Relaxed surfaces of Ti5S8 (C2/m)

Miller indices refer to the conventional cell with roughly a = 11.8 Å, b = 6.8 Å, c = 8.2 Å, beta = 136.0°. A slab's termination, or an adsorbate's site, needn't be the most stable one. Unless it was free, the lattice is the bulk crystal's, which may come from another functional.

A (110) slab with Cl added as an adsorbate (1 Cl, 16 S and 10 Ti atoms), relaxed in r2SCAN with the first 13 atoms held:
27
Lattice="6.7167 0 0 1.7031 6.6516 0 0 0 23.0953" pbc="T T F"
S 4.91 3.998 6.018
S 3.99 0.775 6.104
S 1.38 3.271 6.532
S 2.183 6.52 6.549
Ti 6.034 1.938 6.59
Ti 6.823 5.38 6.689
Ti 3.555 2.674 7.55
S 5.639 2.096 8.842
S 6.508 5.429 8.903
Ti 1.094 3.364 9.044
Ti 1.943 6.593 9.035
S 2.311 1.241 9.179
S 3.218 4.535 9.156
S 6.558 0.075 11.409
S 7.39 3.442 11.434
Ti 1.937 1.336 11.592
Ti 2.794 4.628 11.553
S 4.061 2.54 11.691
S 4.88 5.889 11.915
Ti 6.992 5.327 13.08
Ti 3.748 2.614 13.911
S 1.677 1.443 14.013
S 2.468 4.685 14.029
S 4.937 0.577 14.476
S 5.722 3.896 14.482
Ti 4.544 6.061 14.529
Cl 4.197 6.084 16.719

A (110) slab with OH added as an adsorbate (1 H, 1 O, 16 S and 10 Ti atoms), relaxed in r2SCAN with the first 13 atoms held:
28
Lattice="6.7167 0 0 1.7031 6.6516 0 0 0 23.0953" pbc="T T F"
S 4.91 3.998 6.018
S 3.99 0.775 6.104
S 1.38 3.271 6.532
S 2.183 6.52 6.549
Ti 6.034 1.938 6.59
Ti 6.823 5.38 6.689
Ti 3.555 2.674 7.55
S 5.639 2.096 8.842
S 6.508 5.429 8.903
Ti 1.094 3.364 9.044
Ti 1.943 6.593 9.035
S 2.311 1.241 9.179
S 3.218 4.535 9.156
S 6.557 0.074 11.41
S 7.391 3.44 11.434
Ti 1.941 1.331 11.589
Ti 2.795 4.627 11.552
S 4.068 2.54 11.684
S 4.884 5.887 11.914
Ti 6.998 5.324 13.062
Ti 3.762 2.608 13.901
S 1.688 1.445 14.016
S 2.474 4.677 14.033
S 4.945 0.568 14.492
S 5.725 3.899 14.5
Ti 4.537 6.052 14.574
O 4.169 6.111 16.326
H 3.396 6.333 16.852

A (110) slab (16 S and 10 Ti atoms), relaxed in r2SCAN with the first 13 atoms held:
26
Lattice="6.7167 0 0 1.7031 6.6516 0 0 0 23.0953" pbc="T T F"
S 4.91 3.998 6.018
S 3.99 0.775 6.104
S 1.38 3.271 6.532
S 2.183 6.52 6.549
Ti 6.034 1.938 6.59
Ti 6.823 5.38 6.689
Ti 3.555 2.674 7.55
S 5.639 2.096 8.842
S 6.508 5.429 8.903
Ti 1.094 3.364 9.044
Ti 1.943 6.593 9.035
S 2.311 1.241 9.179
S 3.218 4.535 9.156
S 6.566 0.084 11.416
S 7.358 3.441 11.44
Ti 2.766 4.61 11.55
Ti 1.918 1.386 11.559
S 4.072 2.545 11.696
S 4.937 5.879 11.754
Ti 7.017 5.305 13.044
Ti 3.759 2.596 13.907
S 1.679 1.455 14.045
Ti 4.545 6.037 14.004
S 2.48 4.706 14.059
S 4.886 0.549 14.491
S 5.669 3.978 14.577
